Relaxed structures: R-3m NaInSe2(01-12) on I-4 Cu2ZnSnS4(001)

2 cells of NaInSe2(01-12) on 2 of Cu2ZnSnS4(001), with [2-1-10] along [110]; the film is strained by +5.0% and −4.1% in the plane and +0.4% along its normal. The learned potential PET-MAD placed the film on the substrate, for up to three pairs of terminations. DFT then relaxed up to 6 Å on each side of the interface, with the rest of the substrate held and the rest of the film rigid, and the same atoms of each slab alone.

The interface (20 Cu, 14 In, 14 Na, 40 S, 28 Se, 10 Sn and 10 Zn atoms), relaxed in r2SCAN+rVV10:
136
Lattice="5.3958 5.3958 0 -5.3958 5.3958 0 0 0 64" pbc="T T F"
Sn -2.011 4.812 6.693
Cu -0.123 2.827 7.612
S 1.45 4.235 7.811
S 3.944 6.588 7.812
S -4.053 4.078 7.913
S -1.204 6.821 7.894
Zn 2.673 2.724 8.983
Cu 0.039 0.102 9.084
Cu -0.026 5.345 9.145
Zn 2.616 7.963 9.068
S 4.023 4.155 10.428
S -1.45 4.073 10.499
S 1.371 6.588 10.518
S -3.949 6.685 10.483
Sn 0.007 2.693 11.825
Sn -0.009 8.102 11.809
Cu -2.689 5.389 11.867
Cu 2.738 5.356 11.861
S -3.968 4.091 13.259
S 1.427 4.091 13.259
S -1.427 6.701 13.259
S 3.968 6.701 13.259
Zn 0 0 14.559
Cu -2.698 2.698 14.559
Cu 2.698 2.698 14.559
Zn 0 5.396 14.559
S 1.305 1.427 15.859
S -1.305 3.968 15.859
S 1.305 6.823 15.859
S -1.305 9.364 15.859
Cu 0 2.698 17.251
Sn -2.698 5.396 17.251
Sn 2.698 5.396 17.251
Cu 0 8.094 17.251
S -1.27 1.393 18.643
S 1.27 4.003 18.643
S -1.27 6.789 18.643
S 1.27 9.399 18.643
Cu 0 0 19.943
Zn -2.698 2.698 19.943
Zn 2.698 2.698 19.943
Cu 0 5.396 19.943
S -1.393 4.125 21.243
S 4.003 4.125 21.243
S -4.003 6.666 21.243
S 1.393 6.666 21.243
Sn 0 2.698 22.636
Cu -2.698 5.396 22.636
Cu 2.698 5.396 22.636
Sn 0 8.094 22.636
S -3.968 4.091 24.028
S 1.427 4.091 24.028
S -1.427 6.701 24.028
S 3.968 6.701 24.028
Zn 0 0 25.328
Cu -2.698 2.698 25.328
Cu 2.698 2.698 25.328
Zn 0 5.396 25.328
S 1.305 1.427 26.628
S -1.305 3.968 26.628
S 1.305 6.823 26.628
S -1.305 9.364 26.628
Cu 0.029 2.726 27.922
Sn 2.704 5.401 28.003
Cu -0.026 8.065 28.05
Sn -2.69 5.406 28.116
S -1.224 1.439 29.272
S 1.223 4.015 29.321
S 1.22 9.344 29.485
S -1.248 6.85 29.562
Cu 5.275 5.385 30.672
Zn 2.704 7.972 30.68
Zn 2.634 2.883 30.78
Cu 0.113 5.42 30.796
S -4.014 6.66 31.936
S -1.325 3.982 31.96
S 3.526 4.713 31.999
S 1.94 6.184 32.017
Cu -2.167 5.817 32.855
Sn -0.375 2.201 33.429
Se 1.336 4.015 34.495
Se -1.007 7.065 34.486
Na 3.227 5.917 35.293
Na 0.865 8.95 35.647
In -0.357 5.105 36.173
In -2.967 7.72 36.174
Se -2.776 5.301 37.303
Se 1.252 6.637 37.731
Se -1.439 9.328 37.729
Se 0.168 2.845 37.76
Na -2.243 3.134 39.284
In 1.772 4.46 39.298
Na -4.935 5.828 39.286
In -0.813 7.27 39.4
Se -0.325 5.07 40.92
Se -3.023 7.767 40.92
Se 3.426 6.087 41.009
Se 0.728 8.785 41.009
Na -0.068 2.61 42.606
Na -2.766 5.307 42.606
In 1.281 6.656 42.606
In -1.417 9.354 42.606
Se 1.833 4.529 44.203
Se -0.865 7.227 44.203
Se -2.51 2.848 44.293
Se -5.208 5.546 44.293
Na -0.609 4.767 45.889
In 3.439 6.115 45.889
Na -3.307 7.465 45.889
In 0.741 8.813 45.889
Se 1.292 6.686 47.486
Se -1.406 9.384 47.486
Se -0.353 2.308 47.576
Se -3.05 5.006 47.576
In -2.498 2.877 49.172
Na 1.549 4.226 49.173
In -5.196 5.575 49.172
Na -1.149 6.924 49.173
Se 3.449 6.146 50.77
Se 0.751 8.844 50.77
Se -0.893 4.465 50.859
Se -3.591 7.163 50.859
In -0.325 2.345 52.442
In -3.023 5.043 52.442
Na 0.934 6.309 52.489
Na -1.764 9.007 52.489
Se -2.57 2.805 53.908
Se -5.268 5.502 53.908
Se 1.266 3.928 54.348
Se -1.432 6.626 54.348
Na 3.263 5.937 55.722
Na 0.565 8.635 55.722
In -1.172 4.217 55.77
In -3.87 6.915 55.77
Se -0.407 2.289 57.332
Se -3.105 4.987 57.332

The strained slab of R-3m NaInSe2(01-12) alone (14 In, 14 Na and 28 Se atoms), relaxed in r2SCAN+rVV10:
56
Lattice="5.3958 5.3958 0 -5.3958 5.3958 0 0 0 36" pbc="T T F"
Se 1.902 4.588 6.552
Se -0.796 7.286 6.552
In -0.002 5.384 8.127
Na 3.648 6.343 8.128
In -2.7 8.082 8.127
Na 0.95 9.041 8.128
Se 0.269 2.971 9.559
Se -2.429 5.669 9.559
Se 1.394 6.789 9.978
Se -1.303 9.487 9.978
Na -2.108 3.282 11.393
In 1.836 4.539 11.44
Na -4.806 5.98 11.393
In -0.862 7.237 11.44
Se 2.403 2.417 13.025
Se -0.295 5.115 13.025
Se 3.456 6.133 13.115
Se 0.759 8.831 13.115
Na -0.038 2.655 14.712
Na -2.736 5.353 14.712
In 1.311 6.702 14.712
In -1.387 9.4 14.712
Se 1.863 4.575 16.309
Se -0.835 7.273 16.309
Se -2.48 2.894 16.399
Se -5.178 5.592 16.399
Na -0.579 4.813 17.995
In 3.469 6.161 17.995
Na -3.277 7.511 17.995
In 0.771 8.859 17.995
Se 4.02 4.034 19.592
Se 1.322 6.732 19.592
Se -0.323 2.354 19.682
Se -3.021 5.052 19.682
In -2.468 2.923 21.279
Na 1.579 4.272 21.279
In -5.166 5.621 21.279
Na -1.119 6.97 21.279
Se 3.479 6.191 22.875
Se 0.782 8.889 22.875
Se -0.863 4.511 22.965
Se -3.561 7.209 22.965
In -0.295 2.391 24.548
In -2.993 5.089 24.548
Na 0.964 6.355 24.595
Na -1.734 9.053 24.595
Se -2.54 2.85 26.014
Se -5.238 5.548 26.014
Se 1.296 3.974 26.454
Se -1.402 6.672 26.454
Na 3.293 5.983 27.828
Na 0.595 8.681 27.828
In 1.556 1.565 27.876
In -1.142 4.263 27.876
Se -0.377 2.334 29.438
Se -3.075 5.032 29.438

The interface (20 Cu, 14 In, 14 Na, 40 S, 28 Se, 10 Sn and 10 Zn atoms), relaxed in r2SCAN+rVV10:
136
Lattice="5.3958 5.3958 0 -5.3958 5.3958 0 0 0 64" pbc="T T F"
Cu 2.668 2.717 6.829
Zn 0.033 10.752 7.001
S -1.291 3.991 7.389
S 1.276 6.786 7.384
S 1.306 1.464 7.784
S -1.312 9.31 7.78
Cu -0.228 2.874 9.001
Sn -2.445 5.202 8.976
Sn 2.458 5.595 8.967
Cu 0.237 7.917 8.998
S -1.304 1.371 10.372
S 1.247 4.002 10.37
S -1.238 6.794 10.376
S 1.303 9.428 10.368
Zn 2.698 2.699 11.65
Zn -2.701 2.701 11.679
Cu 0.001 5.392 11.693
Cu 5.391 5.397 11.662
S -1.393 4.125 12.969
S 4.003 4.125 12.969
S -4.003 6.666 12.969
S 1.393 6.666 12.969
Sn 0 2.698 14.361
Cu -2.698 5.396 14.361
Cu 2.698 5.396 14.361
Sn 0 8.094 14.361
S -3.968 4.091 15.754
S 1.427 4.091 15.754
S -1.427 6.701 15.754
S 3.968 6.701 15.754
Zn 0 0 17.054
Cu -2.698 2.698 17.054
Cu 2.698 2.698 17.054
Zn 0 5.396 17.054
S 1.305 1.427 18.354
S -1.305 3.968 18.354
S 1.305 6.823 18.354
S -1.305 9.364 18.354
Cu 0 2.698 19.746
Sn -2.698 5.396 19.746
Sn 2.698 5.396 19.746
Cu 0 8.094 19.746
S -1.27 1.393 21.138
S 1.27 4.003 21.138
S -1.27 6.789 21.138
S 1.27 9.399 21.138
Cu 0 0 22.438
Zn -2.698 2.698 22.438
Zn 2.698 2.698 22.438
Cu 0 5.396 22.438
S -1.393 4.125 23.738
S 4.003 4.125 23.738
S -4.003 6.666 23.738
S 1.393 6.666 23.738
Sn 0 2.698 25.131
Cu -2.698 5.396 25.131
Cu 2.698 5.396 25.131
Sn 0 8.094 25.131
S -3.968 4.091 26.523
S 1.427 4.091 26.523
S -1.427 6.701 26.523
S 3.968 6.701 26.523
Cu 2.707 2.708 27.803
Zn 0.028 5.412 27.841
Zn 5.387 5.394 27.823
Cu 2.684 8.076 27.842
S 1.289 1.46 29.08
S -1.275 3.943 29.119
S -1.291 9.337 29.112
S 1.354 6.786 29.2
Sn -2.657 5.452 30.428
Cu -0.008 8.062 30.528
Cu 0.038 2.728 30.556
Sn 2.724 5.288 30.601
S 1.245 9.507 31.832
S -1.139 1.28 31.932
S -1.425 6.911 31.925
S 1.403 3.838 32.031
Cu -0.112 5.301 32.582
Zn -2.555 2.806 32.754
Na -3.864 6.566 33.478
Se 1.311 6.83 34.427
Se -1.663 4.364 34.483
Na -0.551 8.655 35.751
In 0.599 4.744 35.931
In -2.087 2.162 36.019
Se 0.485 2.207 36.751
Se 2.957 5.115 37.373
Se -0.834 6.203 37.69
Se 1.835 8.955 37.761
Na 2.568 2.741 39.026
Na -0.088 0.14 39.056
In 1.289 6.79 39.21
In -1.511 4.214 39.337
Se -1.98 1.986 40.819
Se 0.718 4.684 40.819
Se -3.033 5.701 40.909
Se -0.335 8.399 40.909
Na 0.462 2.224 42.506
Na 3.16 4.921 42.506
In -0.888 6.27 42.506
In 1.81 8.968 42.506
Se -1.439 4.143 44.103
Se 1.259 6.841 44.103
Se -2.492 7.858 44.193
Se 0.206 10.556 44.193
Na 1.002 4.381 45.789
In -3.045 5.729 45.789
Na 3.7 7.079 45.789
In -0.347 8.427 45.789
Se -3.596 3.602 47.386
Se -0.898 6.3 47.386
Se 0.746 1.922 47.476
Se 3.444 4.62 47.476
Na -1.155 3.84 49.073
Na 1.543 6.538 49.073
In -2.504 7.887 49.072
In 0.194 10.585 49.072
Se -3.056 5.76 50.669
Se -0.358 8.458 50.669
Se 1.287 4.079 50.759
Se 3.985 6.777 50.759
In 0.719 1.959 52.342
In 3.417 4.657 52.342
Na -0.54 5.923 52.389
Na 2.158 8.621 52.389
Se -2.432 7.814 53.808
Se 0.266 10.512 53.808
Se -0.873 3.542 54.248
Se 1.825 6.24 54.248
Na -2.869 5.551 55.622
Na -0.171 8.249 55.622
In -1.132 1.133 55.67
In 1.566 3.831 55.67
Se 0.801 1.903 57.232
Se 3.498 4.601 57.232
